Relaxed point defects in CuMg2AlTe4 (I-4)

Each is one defect in a periodic cell, named by the atoms that it adds and removes. Nearby atoms may have rearranged, and its site needn't be the most stable one. Unless it was free, the lattice is the bulk crystal's, which may come from another functional.

Cu in place of one Mg atom (Al6Cu7Mg11Te24, charge -1), relaxed in r2SCAN+rVV10:
48
Lattice="3.126 -9.3781 -6.1564 3.126 9.3781 -6.1564 9.3781 -3.126 6.1564" pbc="T T T"
Al 6.287 -3.086 -9.184
Mg 9.321 -0.035 -9.178
Al 6.227 3.086 -9.182
Te 4.671 -4.53 -7.665
Te 7.725 -1.62 -7.562
Te 4.781 1.631 -7.564
Mg 6.248 -6.252 -6.158
Cu 9.342 -3.092 -6.194
Cu 6.252 0.002 -6.156
Cu 3.161 3.1 -6.195
Mg 6.249 6.238 -6.158
Cu 3.159 -3.087 -6.108
Mg 12.5 0.003 -6.136
Cu 9.332 3.082 -6.132
Te 4.631 -1.469 -4.745
Te 7.878 1.468 -4.745
Te 4.54 -7.825 -4.632
Te 7.968 -4.672 -4.647
Te 14.223 -4.678 -4.633
Te 10.801 -1.597 -4.628
Te 4.522 4.688 -4.632
Al 9.373 -6.246 -3.074
Mg 6.21 -3.081 -3.136
Al 3.171 -0.031 -3.129
Al 9.337 0.019 -3.13
Mg 6.278 3.075 -3.146
Mg 12.504 3.117 -3.079
Al 9.366 6.245 -3.08
Mg 12.557 -3.089 -3.021
Te 10.947 -11.091 -1.515
Te 7.8 -7.669 -1.511
Te 4.713 -4.828 -1.527
Te 10.959 -4.843 -1.505
Te 1.567 -1.41 -1.533
Te 7.797 -1.42 -1.526
Te 4.696 1.419 -1.526
Te 10.94 1.398 -1.529
Te 7.779 4.831 -1.529
Mg 9.369 -3.129 -0.002
Cu 0.007 -0.003 -0.002
Cu 6.247 -0.002 -0.006
Mg 9.385 3.134 -0.009
Te 11.112 -7.81 1.529
Te 7.643 -4.716 1.51
Te 11.094 -1.553 1.507
Te 4.822 -1.543 1.527
Te 7.664 1.556 1.51
Mg 9.389 0.001 3.075

Cu in place of one Al atom (Al5Cu7Mg12Te24, charge -2), relaxed in r2SCAN+rVV10:
48
Lattice="3.126 -9.3781 -6.1564 3.126 9.3781 -6.1564 9.3781 -3.126 6.1564" pbc="T T T"
Al 6.256 -3.125 -9.235
Cu 6.253 3.112 -9.226
Te 7.822 -1.695 -7.671
Te 4.692 1.74 -7.685
Te 4.686 -4.523 -7.648
Cu 9.374 -3.119 -6.162
Mg 6.177 0.036 -6.199
Mg 6.206 -6.319 -6.113
Te 7.949 -4.673 -4.657
Te 10.801 -1.564 -4.658
Te 7.981 1.56 -4.668
Te 4.528 4.688 -4.669
Te 4.507 -7.804 -4.628
Te 14.216 -4.67 -4.641
Te 4.546 -1.596 -4.637
Mg 6.191 -9.331 -3.154
Al 9.347 -6.243 -3.076
Al 3.131 -0.034 -3.074
Al 9.387 0.002 -3.085
Mg 6.254 3.123 -3.131
Mg 6.197 -3.187 -3.004
Mg 12.548 -3.059 -3.028
Te 10.935 -11.098 -1.472
Te 7.778 -7.668 -1.531
Te 4.677 -4.883 -1.53
Te 10.941 -4.815 -1.548
Te 1.56 -1.447 -1.517
Te 7.814 -1.418 -1.519
Te 4.714 1.423 -1.534
Te 10.958 1.417 -1.512
Te 7.798 4.83 -1.526
Mg 3.197 -3.174 -0.056
Mg 9.406 -9.291 0.035
Cu 12.437 -6.252 0.016
Cu 6.251 -6.197 -0.008
Mg 9.379 -3.136 0.011
Cu 12.505 -0.058 -0.008
Cu 0.059 0.006 0.012
Cu 6.253 -0.003 -0.001
Mg 9.389 3.127 0.002
Te 11.129 -7.842 1.526
Te 4.836 -1.551 1.526
Te 7.666 1.555 1.526
Te 7.683 -4.701 1.552
Te 11.068 -1.558 1.557
Mg 9.454 -6.313 3.01
Al 6.264 -3.112 3.082
Mg 9.367 -0.002 3.135

Cu in place of one Al atom (Al5Cu7Mg12Te24, charge -1, atomic moments summing to 0.8 μB), relaxed in r2SCAN+rVV10:
48
Lattice="3.126 -9.3781 -6.1564 3.126 9.3781 -6.1564 9.3781 -3.126 6.1564" pbc="T T T"
Al 6.261 -3.118 -9.245
Cu 6.257 3.112 -9.201
Te 4.688 -4.517 -7.669
Te 7.814 -1.688 -7.671
Te 4.68 1.742 -7.692
Cu 9.372 -3.115 -6.171
Mg 6.178 0.035 -6.181
Mg 6.218 -6.287 -6.129
Te 4.476 -7.781 -4.656
Te 7.96 -4.668 -4.657
Te 10.792 -1.574 -4.654
Te 7.974 1.564 -4.663
Te 4.53 4.682 -4.665
Te 14.216 -4.668 -4.645
Te 4.534 -1.594 -4.638
Mg 6.176 -9.322 -3.133
Al 9.357 -6.247 -3.086
Al 3.132 -0.024 -3.067
Al 9.385 -0.003 -3.085
Mg 6.247 3.121 -3.115
Mg 6.223 -3.166 -3.026
Mg 12.536 -3.079 -3.035
Te 10.942 -11.106 -1.493
Te 7.779 -7.658 -1.525
Te 4.691 -4.865 -1.539
Te 10.939 -4.83 -1.532
Te 1.569 -1.448 -1.504
Te 7.815 -1.416 -1.514
Te 4.707 1.419 -1.519
Te 10.964 1.408 -1.515
Te 7.793 4.83 -1.524
Mg 9.396 -9.331 0.027
Cu 12.45 -6.264 0.003
Cu 6.249 -6.204 -0.004
Mg 3.199 -3.17 -0.018
Mg 9.379 -3.132 0.016
Cu 12.499 -0.055 0.001
Cu 0.051 0.001 0.004
Cu 6.255 -0.005 -0.003
Mg 9.387 3.127 0.001
Te 11.16 -7.861 1.506
Te 7.682 -4.71 1.548
Te 4.834 -1.534 1.532
Te 7.667 1.552 1.52
Te 11.073 -1.56 1.555
Mg 9.459 -6.321 3.037
Al 6.25 -3.119 3.083
Mg 9.367 0.003 3.12

Mg in place of one Te atom (Al6Cu6Mg13Te23, charge +4), relaxed in r2SCAN+rVV10:
48
Lattice="3.126 -9.3781 -6.1564 3.126 9.3781 -6.1564 9.3781 -3.126 6.1564" pbc="T T T"
Mg 6.409 0.117 -9.399
Al 6.138 -3.325 -9.288
Al 5.891 3.689 -8.804
Mg 10.288 -1.079 -8.182
Te 4.653 1.645 -7.783
Te 4.572 -4.608 -7.658
Te 7.579 -1.706 -7.694
Mg 6.605 -5.964 -6.456
Cu 3.198 -2.99 -6.227
Cu 9.444 -3.031 -6.222
Mg 6.205 0.07 -5.911
Te 10.774 -1.389 -4.789
Te 4.554 4.677 -4.7
Te 14.11 -4.719 -4.638
Te 8.042 -4.563 -4.636
Te 4.503 -1.558 -4.589
Te 7.991 1.664 -4.64
Mg 12.199 -3.143 -3.215
Al 9.388 -6.298 -3.146
Mg 6.26 -3.067 -3.079
Al 3.118 0.059 -3.066
Al 9.331 0.05 -3.089
Mg 6.22 3.123 -3.102
Te 7.713 -7.711 -1.669
Te 11.003 1.437 -1.597
Te 7.777 4.947 -1.648
Te 10.88 -11.036 -1.526
Te 10.91 -4.87 -1.541
Te 7.822 -1.386 -1.528
Te 4.759 1.38 -1.502
Te 4.791 -4.821 -1.412
Te 1.628 -1.378 -1.443
Cu 12.145 5.902 -0.346
Mg 9.274 3.097 -0.227
Mg 9.398 -3.1 -0.061
Mg 9.438 -9.139 -0.002
Cu 6.366 -6.329 0.002
Cu 6.352 0.039 0.015
Cu 12.419 0.071 0.022
Mg 3.207 -3.046 0.112
Te 7.749 -4.723 1.435
Te 11.185 -7.654 1.481
Te 11.12 -1.567 1.463
Te 4.906 -1.455 1.542
Te 7.74 1.597 1.469
Al 6.346 -3.141 2.916
Mg 9.363 -0.064 2.988
Mg 9.414 -6.136 3.095

Mg in place of one Te atom (Al6Cu6Mg13Te23, charge -2), relaxed in r2SCAN+rVV10:
48
Lattice="3.126 -9.3781 -6.1564 3.126 9.3781 -6.1564 9.3781 -3.126 6.1564" pbc="T T T"
Al 6.099 2.677 -9.369
Al 6.333 -2.971 -9.064
Te 7.96 -1.446 -7.71
Te 4.867 -4.39 -7.449
Te 4.494 1.727 -7.376
Mg 5.883 -6.92 -6.215
Cu 9.343 3.081 -6.204
Mg 6.326 6.118 -6.153
Cu 9.218 -3.083 -6.101
Mg 6.189 -0.049 -6.075
Mg 12.455 0.03 -6.122
Cu 3.117 -3.08 -6.043
Mg 3.707 -8.562 -5.148
Te 7.823 -4.851 -4.743
Te 10.772 -1.607 -4.582
Te 7.97 1.541 -4.591
Te 14.301 -4.541 -4.529
Te 4.478 -1.536 -4.47
Te 4.515 4.738 -4.508
Mg 6.196 -8.976 -3.588
Al 9.332 -6.221 -3.084
Mg 6.186 -3.295 -3.083
Mg 12.481 3.054 -3.058
Al 9.356 -0.043 -3.004
Mg 6.257 3.118 -3.039
Al 9.326 6.206 -3.042
Mg 12.502 -3.082 -2.919
Al 3.112 0.08 -2.79
Te 7.778 -7.704 -1.573
Te 4.574 -5.044 -1.607
Te 10.878 -11.133 -1.457
Te 10.925 -4.858 -1.462
Te 7.821 -1.559 -1.496
Cu 1.049 1.087 -1.542
Te 1.517 -1.551 -1.419
Te 4.942 1.336 -1.408
Te 10.892 1.411 -1.404
Te 7.744 4.846 -1.423
Mg 9.377 -3.186 0.115
Cu 6.451 -0.107 0.145
Mg 9.405 3.218 0.109
Cu 12.354 0.056 0.269
Te 11.042 -7.818 1.547
Te 4.86 -1.617 1.52
Te 7.611 -4.781 1.559
Te 10.962 -1.571 1.743
Te 7.783 1.553 1.654
Mg 9.485 0.154 3.445

Mg in place of one Te atom (Al6Cu6Mg13Te23, charge -4), loosely relaxed in r2SCAN+rVV10:
48
Lattice="3.126 -9.3781 -6.1564 3.126 9.3781 -6.1564 9.3781 -3.126 6.1564" pbc="T T T"
Al 5.635 -3.494 -9.371
Al 6.507 2.697 -9.137
Te 7.596 -1.716 -7.96
Te 4.537 1.665 -7.563
Te 4.887 -5.156 -6.596
Cu 9.281 -2.912 -6.383
Mg 6.229 -0.082 -6.252
Cu 3.114 -3.4 -5.872
Mg 4.058 -7.597 -5.427
Mg 6.842 -6.999 -5.375
Te 14.132 -4.529 -4.838
Te 10.767 -1.543 -4.687
Te 7.973 1.556 -4.72
Te 4.533 4.746 -4.748
Te 8.217 -4.625 -4.6
Te 4.578 -1.613 -4.594
Mg 5.723 -8.877 -3.393
Mg 6.276 3.248 -3.248
Mg 6.294 -3.254 -3.092
Mg 12.512 -3.126 -3.124
Al 9.356 0.012 -3.092
Al 3.222 0.05 -3.081
Mg 12.414 3.105 -3.115
Al 9.469 -6.242 -2.965
Te 11.035 -10.923 -1.718
Te 1.57 -1.442 -1.687
Te 7.79 4.972 -1.65
Te 4.91 1.445 -1.626
Te 7.828 -7.681 -1.497
Te 4.7 -4.796 -1.455
Te 7.877 -1.497 -1.491
Te 10.819 1.478 -1.465
Te 11.183 -4.967 -1.396
Mg 9.48 -9.36 -0.002
Cu 6.322 -6.202 -0.013
Mg 9.558 -3.155 0.038
Mg 3.126 -3.045 -0.029
Cu 6.283 -0.035 0.02
Cu 12.417 0.041 0.029
Mg 9.22 3.254 0.016
Te 7.697 -4.617 1.488
Te 4.65 -1.365 1.518
Te 11.088 -1.467 1.648
Te 7.708 1.537 1.598
Te 11.009 -7.983 1.808
Al 6.23 -2.903 2.93
Mg 9.894 0.598 3.294
Cu 9.222 -3.252 5.772

Mg in place of one Te atom (Al6Cu6Mg13Te23, charge +3, atomic moments summing to 0.4 μB), relaxed in r2SCAN+rVV10:
48
Lattice="3.126 -9.3781 -6.1564 3.126 9.3781 -6.1564 9.3781 -3.126 6.1564" pbc="T T T"
Mg 6.622 0.374 -9.617
Al 6.165 -3.247 -9.264
Al 6.234 3.216 -9.144
Mg 10.352 -1.08 -8.195
Te 7.605 -1.584 -7.761
Te 4.587 -4.556 -7.65
Te 4.587 1.717 -7.687
Mg 6.548 -5.996 -6.424
Cu 9.405 -2.967 -6.255
Mg 6.301 6.244 -6.101
Mg 6.135 0.089 -5.983
Te 10.78 -1.399 -4.759
Te 8.031 -4.552 -4.667
Te 7.959 1.646 -4.664
Te 4.5 4.675 -4.683
Te 14.114 -4.648 -4.579
Te 4.49 -1.561 -4.588
Al 9.378 -6.278 -3.145
Mg 6.246 -3.088 -3.074
Mg 12.273 -3.063 -3.096
Al 3.107 0.048 -3.062
Al 9.316 0.062 -3.094
Mg 6.211 3.128 -3.112
Te 7.722 -7.707 -1.658
Te 10.939 1.457 -1.552
Te 7.76 4.954 -1.634
Te 10.85 -11.024 -1.533
Te 10.905 -4.863 -1.538
Te 4.765 -4.846 -1.482
Te 7.815 -1.398 -1.53
Te 4.745 1.383 -1.5
Te 1.615 -1.352 -1.401
Cu 12.156 5.977 -0.278
Mg 9.289 3.17 -0.147
Mg 9.438 -9.112 0.034
Cu 6.317 -6.294 -0.027
Cu 12.507 -6.156 -0.018
Mg 9.366 -3.131 -0.04
Cu 6.325 0.008 0.019
Cu 12.376 0.039 0.022
Te 11.207 -7.724 1.549
Te 7.775 -4.799 1.479
Te 11.069 -1.577 1.496
Te 4.897 -1.537 1.508
Te 7.713 1.595 1.465
Al 6.358 -3.187 2.916
Mg 9.354 -0.022 3.019
Mg 9.47 -6.212 3.161

Mg in place of one Te atom (Al6Cu6Mg13Te23, charge -1, atomic moments summing to 0.3 μB), relaxed in r2SCAN+rVV10:
48
Lattice="3.126 -9.3781 -6.1564 3.126 9.3781 -6.1564 9.3781 -3.126 6.1564" pbc="T T T"
Al 6.26 2.722 -9.287
Al 6.321 -2.967 -9.12
Te 7.923 -1.533 -7.635
Te 4.799 -4.348 -7.534
Te 4.547 1.724 -7.43
Mg 5.889 -6.737 -6.352
Cu 9.354 3.106 -6.152
Cu 9.232 -3.156 -6.059
Mg 6.196 -0.023 -6.059
Mg 12.419 0.006 -6.114
Mg 6.308 6.168 -6.113
Cu 3.006 3.147 -5.899
Mg 3.701 -8.497 -5.226
Te 7.77 -4.89 -4.746
Te 14.327 -4.491 -4.564
Te 10.752 -1.635 -4.565
Te 7.983 1.539 -4.578
Te 4.494 -1.603 -4.539
Te 4.518 4.731 -4.522
Mg 6.104 -9.132 -3.326
Al 9.312 -6.238 -3.094
Mg 6.21 -3.281 -3.066
Mg 12.507 3.016 -3.064
Al 9.357 -0.049 -2.988
Mg 6.275 3.126 -3.041
Al 9.321 6.231 -3.029
Mg 12.495 -3.107 -2.92
Al 3.19 -0.023 -2.876
Cu 1.089 1.102 -1.573
Te 10.892 -11.097 -1.464
Te 7.754 -7.688 -1.548
Te 4.608 -4.98 -1.535
Te 10.888 -4.861 -1.464
Te 1.537 -1.529 -1.454
Te 7.811 -1.549 -1.475
Te 4.906 1.338 -1.447
Te 10.913 1.392 -1.397
Te 7.76 4.849 -1.419
Cu 12.421 -6.252 0.094
Mg 9.372 -3.174 0.14
Cu 6.404 -0.087 0.12
Mg 9.438 3.228 0.091
Te 11.079 -7.911 1.558
Te 7.622 -4.761 1.597
Te 4.83 -1.56 1.557
Te 7.751 1.579 1.6
Te 10.989 -1.583 1.79
Mg 9.413 0.188 3.379

Mg in place of one Te atom (Al6Cu6Mg13Te23, charge -3, atomic moments summing to 0.3 μB), relaxed in r2SCAN+rVV10:
48
Lattice="3.126 -9.3781 -6.1564 3.126 9.3781 -6.1564 9.3781 -3.126 6.1564" pbc="T T T"
Al 6.293 2.598 -9.259
Al 6.306 -3.044 -9.027
Te 7.906 -1.474 -7.681
Te 4.835 -4.456 -7.416
Te 4.522 1.751 -7.414
Mg 5.869 -7.018 -6.229
Cu 9.215 -3.106 -6.095
Mg 12.523 -0.001 -6.094
Mg 6.309 6.171 -6.14
Cu 3.149 -3.071 -5.974
Mg 6.117 -0.067 -6.038
Mg 3.606 -8.63 -5.05
Te 7.826 -4.867 -4.716
Te 10.77 -1.615 -4.578
Te 7.966 1.551 -4.641
Te 14.251 -4.604 -4.469
Te 4.517 4.735 -4.513
Te 4.386 -1.448 -4.387
Mg 6.119 -8.869 -3.492
Al 9.358 -6.258 -3.087
Mg 6.135 -3.248 -3.14
Mg 6.277 3.13 -3.053
Al 9.344 6.249 -3.07
Al 9.328 -0.031 -3.036
Mg 12.48 -3.088 -2.887
Al 2.882 0.357 -2.711
Te 7.822 -7.712 -1.513
Te 4.627 -4.98 -1.546
Te 10.939 -4.908 -1.45
Te 7.777 -1.537 -1.546
Te 10.859 1.504 -1.526
Te 10.912 -11.18 -1.421
Te 1.452 -1.646 -1.426
Cu 1.003 0.966 -1.362
Te 4.985 1.37 -1.43
Te 7.758 4.865 -1.447
Cu 6.265 -6.26 -0.027
Mg 9.369 -3.162 0.009
Cu 6.441 -0.097 0.148
Cu 12.389 0.208 0.071
Mg 9.371 3.199 0.104
Te 11.021 -1.493 1.414
Te 7.653 -4.728 1.531
Te 4.815 -1.552 1.547
Te 11.153 -7.922 1.578
Te 7.825 1.497 1.691
Mg 9.42 -6.333 2.99
Mg 9.651 -0.053 3.377

Mg in place of one Cu atom (Al6Cu5Mg13Te24, charge +1), relaxed in r2SCAN+rVV10:
48
Lattice="3.126 -9.3781 -6.1564 3.126 9.3781 -6.1564 9.3781 -3.126 6.1564" pbc="T T T"
Al 6.273 -3.168 -9.186
Mg 9.432 -0.036 -9.181
Al 6.229 3.168 -9.186
Te 7.825 -1.714 -7.662
Te 4.68 1.718 -7.659
Te 4.673 -4.554 -7.646
Mg 6.314 -6.219 -6.174
Cu 3.134 -3.115 -6.159
Cu 9.379 -3.116 -6.156
Mg 6.265 0.011 -6.154
Cu 9.373 3.123 -6.156
Mg 12.465 0.041 -6.121
Mg 6.258 6.208 -6.123
Te 4.557 -1.575 -4.666
Te 7.984 -4.658 -4.633
Te 10.783 -1.569 -4.644
Te 7.973 1.579 -4.644
Te 4.517 4.665 -4.637
Te 4.635 -7.748 -4.549
Te 14.113 -4.762 -4.549
Al 9.381 -6.245 -3.077
Mg 6.253 -3.119 -3.078
Al 3.174 0.023 -3.131
Al 9.366 -0.003 -3.079
Mg 6.253 3.117 -3.088
Mg 12.457 3.069 -3.14
Al 9.326 6.223 -3.131
Mg 12.443 -3.09 -3.021
Te 10.862 -10.993 -1.616
Te 1.62 -1.507 -1.62
Te 7.805 -7.644 -1.506
Te 4.71 -4.829 -1.499
Te 10.943 -4.849 -1.492
Te 7.799 -1.412 -1.514
Te 4.704 1.406 -1.517
Te 10.949 1.404 -1.512
Te 7.785 4.852 -1.521
Mg 9.327 3.094 -0.052
Mg 9.365 -3.127 -0.009
Cu 6.255 -0.004 -0.011
Cu 12.498 -0.004 -0.003
Mg 12.495 6.254 -0.004
Te 11.115 -7.809 1.496
Te 7.652 -4.697 1.499
Te 11.093 -1.561 1.497
Te 4.825 -1.546 1.484
Te 7.64 1.558 1.498
Mg 9.413 0.052 3.013

Al in place of one Te atom (Al7Cu6Mg12Te23, charge +3), relaxed in r2SCAN+rVV10:
48
Lattice="3.126 -9.3781 -6.1564 3.126 9.3781 -6.1564 9.3781 -3.126 6.1564" pbc="T T T"
Al 6.623 0.468 -9.903
Al 6.166 -3.233 -9.319
Al 6.201 3.07 -9.181
Mg 10.131 -0.667 -8.672
Te 7.584 -1.443 -7.922
Te 4.63 -4.522 -7.653
Te 4.545 1.701 -7.665
Mg 6.591 -5.976 -6.452
Cu 9.387 -2.908 -6.299
Cu 3.134 -3.055 -6.155
Mg 6.125 0.102 -5.998
Te 10.781 -1.403 -4.779
Te 8.039 -4.502 -4.701
Te 7.976 1.633 -4.68
Te 4.523 4.684 -4.707
Te 14.078 -4.644 -4.587
Te 4.495 -1.569 -4.583
Al 9.418 -6.201 -3.177
Mg 6.245 -3.101 -3.071
Mg 12.246 -3.039 -3.085
Al 9.358 0.06 -3.112
Mg 6.245 3.137 -3.139
Al 3.125 0.052 -3.048
Te 7.816 -7.605 -1.614
Te 4.756 -4.943 -1.569
Te 7.854 -1.407 -1.555
Te 10.952 1.47 -1.554
Te 7.73 4.99 -1.645
Te 10.964 -11.054 -1.494
Te 10.926 -4.851 -1.512
Te 4.783 1.397 -1.512
Te 1.646 -1.358 -1.375
Mg 9.249 3.174 -0.22
Mg 9.458 -9.204 -0.021
Cu 6.313 -6.252 -0.001
Mg 3.227 -3.194 -0.01
Mg 9.372 -3.125 -0.011
Cu 6.406 0.048 -0.027
Cu 12.378 0.053 0.029
Cu 12.363 6.109 -0.046
Te 5.03 -1.607 1.394
Te 11.223 -7.807 1.525
Te 7.792 -4.796 1.516
Te 11.085 -1.568 1.514
Te 7.744 1.62 1.477
Al 6.401 -3.18 2.995
Mg 9.389 -0.007 3.039
Mg 9.52 -6.24 3.147

Al in place of one Te atom (Al7Cu6Mg12Te23, charge -1), loosely relaxed in r2SCAN+rVV10:
48
Lattice="3.126 -9.3781 -6.1564 3.126 9.3781 -6.1564 9.3781 -3.126 6.1564" pbc="T T T"
Mg 9.382 -0.074 -9.187
Al 6.164 2.972 -9.234
Al 6.333 -3.021 -9.122
Te 4.69 -4.534 -7.699
Te 7.908 -1.776 -7.454
Te 4.549 1.79 -7.457
Mg 5.648 -6.882 -6.327
Mg 6.255 0.036 -6.156
Cu 9.334 3.126 -6.18
Mg 12.471 -0.032 -6.076
Cu 9.262 -3.359 -5.939
Te 7.689 -5.027 -4.732
Te 4.557 -1.637 -4.718
Te 14.599 -4.283 -4.575
Te 10.745 -1.65 -4.566
Te 7.968 1.586 -4.59
Te 4.552 4.758 -4.566
Al 4.231 -8.275 -4.296
Al 9.297 -6.306 -3.112
Mg 6.225 -3.263 -3.135
Al 3.187 -0.065 -3.149
Mg 12.474 3.115 -3.103
Mg 12.566 -3.069 -2.975
Al 9.366 -0.003 -3.023
Mg 6.256 3.152 -3.012
Te 10.902 -11.024 -1.566
Te 10.925 -4.87 -1.58
Te 1.58 -1.431 -1.594
Te 7.811 -7.712 -1.457
Te 4.619 -4.869 -1.516
Te 7.775 -1.484 -1.549
Te 4.693 1.369 -1.549
Te 7.834 4.872 -1.451
Te 10.924 1.471 -1.445
Cu 0.538 0.616 -0.384
Cu 12.45 -6.311 -0.041
Mg 9.383 -3.159 -0.018
Mg 3.147 -3.095 0.002
Cu 6.325 0.027 -0.027
Mg 9.57 3.369 0.099
Cu 12.397 0.097 0.184
Te 7.738 1.668 1.431
Te 11.044 -7.808 1.543
Te 7.64 -4.713 1.501
Te 4.889 -1.528 1.493
Te 11.032 -1.583 1.572
Al 6.244 -3.114 3.052
Mg 9.335 0.075 3.053

Al in place of one Te atom (Al7Cu6Mg12Te23, charge -3), loosely relaxed in r2SCAN+rVV10:
48
Lattice="3.126 -9.3781 -6.1564 3.126 9.3781 -6.1564 9.3781 -3.126 6.1564" pbc="T T T"
Al 6.234 -3.075 -9.188
Te 7.889 -1.662 -7.691
Te 4.831 -4.563 -7.55
Te 4.662 1.816 -7.632
Mg 6.245 0.039 -6.258
Cu 9.417 -3.098 -6.18
Cu 3.174 -3.146 -6.133
Mg 6.154 -6.445 -5.746
Al 4.29 -8.058 -4.961
Te 14.123 -4.723 -4.652
Te 10.837 -1.54 -4.651
Te 7.975 1.583 -4.667
Te 8.068 -4.667 -4.63
Te 4.603 -1.54 -4.636
Te 4.513 4.734 -4.649
Mg 6.039 -9.031 -3.287
Al 3.431 -6.491 -3.307
Mg 6.27 -3.18 -3.078
Al 9.379 0.005 -3.095
Mg 6.211 3.128 -3.123
Al 9.406 -6.247 -3.019
Mg 12.585 -3.04 -3.043
Al 3.167 0.004 -3.047
Te 1.534 -1.479 -1.62
Te 7.794 4.824 -1.564
Te 10.909 -11.176 -1.508
Te 7.844 -7.681 -1.48
Te 4.696 -4.828 -1.526
Te 11.028 -4.811 -1.5
Te 7.821 -1.417 -1.512
Te 10.907 1.443 -1.506
Te 4.711 1.464 -1.503
Cu 12.434 6.07 -0.093
Mg 9.497 -9.334 0.032
Cu 6.272 -6.218 -0.033
Mg 3.122 -3.115 -0.047
Mg 9.415 -3.128 0.012
Cu 6.223 -0.01 -0.002
Cu 12.45 0.014 0.042
Mg 9.276 3.092 0.04
Te 7.648 -4.66 1.496
Te 4.737 -1.505 1.503
Te 11.117 -7.767 1.564
Te 11.066 -1.54 1.584
Te 7.672 1.469 1.614
Mg 9.347 -6.278 2.989
Al 6.183 -3.051 2.997
Mg 9.443 -0.007 3.297

Al in place of one Te atom (Al7Cu6Mg12Te23, charge -2, atomic moments summing to 0.3 μB), loosely relaxed in r2SCAN+rVV10:
48
Lattice="3.126 -9.3781 -6.1564 3.126 9.3781 -6.1564 9.3781 -3.126 6.1564" pbc="T T T"
Al 6.249 -3.119 -9.156
Te 7.897 -1.578 -7.786
Te 4.628 1.779 -7.596
Te 4.843 -4.626 -7.508
Cu 9.36 -3.042 -6.228
Mg 6.257 0.018 -6.226
Cu 3.187 -3.168 -6.149
Mg 6.288 -6.566 -5.764
Al 4.205 -7.974 -4.852
Te 8.033 -4.642 -4.653
Te 10.822 -1.554 -4.666
Te 7.981 1.577 -4.666
Te 14.161 -4.757 -4.628
Te 4.586 -1.562 -4.645
Te 4.511 4.707 -4.631
Mg 6.224 -9.006 -3.402
Al 3.243 -6.411 -3.177
Mg 6.254 -3.169 -3.06
Mg 12.575 -3.066 -3.07
Al 3.152 -0.013 -3.061
Al 9.39 -0.001 -3.097
Mg 6.24 3.13 -3.115
Al 9.414 -6.204 -3.047
Te 1.521 -1.464 -1.599
Te 10.913 -11.172 -1.502
Te 7.844 -7.637 -1.507
Te 4.662 -4.818 -1.505
Te 11.039 -4.82 -1.499
Te 7.841 -1.428 -1.516
Te 4.739 1.421 -1.53
Te 10.92 1.44 -1.512
Te 7.784 4.844 -1.541
Mg 9.449 -9.346 -0.001
Cu 6.252 -6.22 -0.037
Mg 3.087 -3.113 -0.03
Mg 9.421 -3.137 0.013
Cu 6.265 -0.01 -0.008
Mg 9.299 3.099 0.022
Cu 12.462 6.124 -0.034
Cu 12.431 0.022 0.061
Te 11.095 -7.778 1.534
Te 7.642 -4.67 1.49
Te 4.784 -1.531 1.466
Te 11.058 -1.543 1.588
Te 7.671 1.496 1.598
Mg 9.346 -6.269 2.999
Al 6.197 -3.075 3.019
Mg 9.422 0.007 3.264

Al in place of one Cu atom (Al7Cu5Mg12Te24, charge +2), relaxed in r2SCAN+rVV10:
48
Lattice="3.126 -9.3781 -6.1564 3.126 9.3781 -6.1564 9.3781 -3.126 6.1564" pbc="T T T"
Al 6.333 -3.149 -9.203
Mg 9.439 -0.066 -9.196
Al 6.169 3.159 -9.187
Te 4.675 -4.487 -7.678
Te 7.821 -1.688 -7.649
Te 4.666 1.695 -7.649
Mg 6.301 -6.187 -6.233
Cu 9.356 -3.124 -6.154
Al 15.627 -3.126 -6.155
Cu 9.371 3.114 -6.165
Mg 6.237 0 -6.109
Mg 12.447 0.057 -6.099
Mg 6.311 6.189 -6.084
Te 10.764 -1.567 -4.662
Te 4.571 -7.797 -4.628
Te 7.957 -4.671 -4.642
Te 14.175 -4.694 -4.626
Te 4.507 -1.576 -4.617
Te 7.969 1.582 -4.647
Te 4.529 4.657 -4.648
Al 9.376 -6.243 -3.093
Mg 6.25 -3.118 -3.078
Al 9.355 -0.003 -3.084
Al 3.166 0.075 -3.109
Mg 6.257 3.108 -3.084
Mg 12.432 3.064 -3.116
Al 9.35 6.159 -3.119
Mg 12.425 -3.057 -3.041
Te 10.937 -11.057 -1.539
Te 7.798 -7.655 -1.535
Te 4.7 -4.858 -1.531
Te 10.953 -4.846 -1.526
Te 1.574 -1.451 -1.524
Te 7.799 -1.417 -1.52
Te 4.714 1.405 -1.488
Te 10.948 1.386 -1.509
Te 7.777 4.848 -1.508
Mg 9.322 3.077 -0.078
Cu 12.502 -6.219 -0.006
Mg 9.377 -3.129 -0.034
Cu 6.286 -0.004 -0.002
Cu 12.496 -0.011 0
Te 11.104 -7.783 1.5
Te 7.674 -4.716 1.482
Te 4.888 -1.556 1.514
Te 11.08 -1.556 1.5
Te 7.664 1.553 1.518
Mg 9.447 0.066 3.024
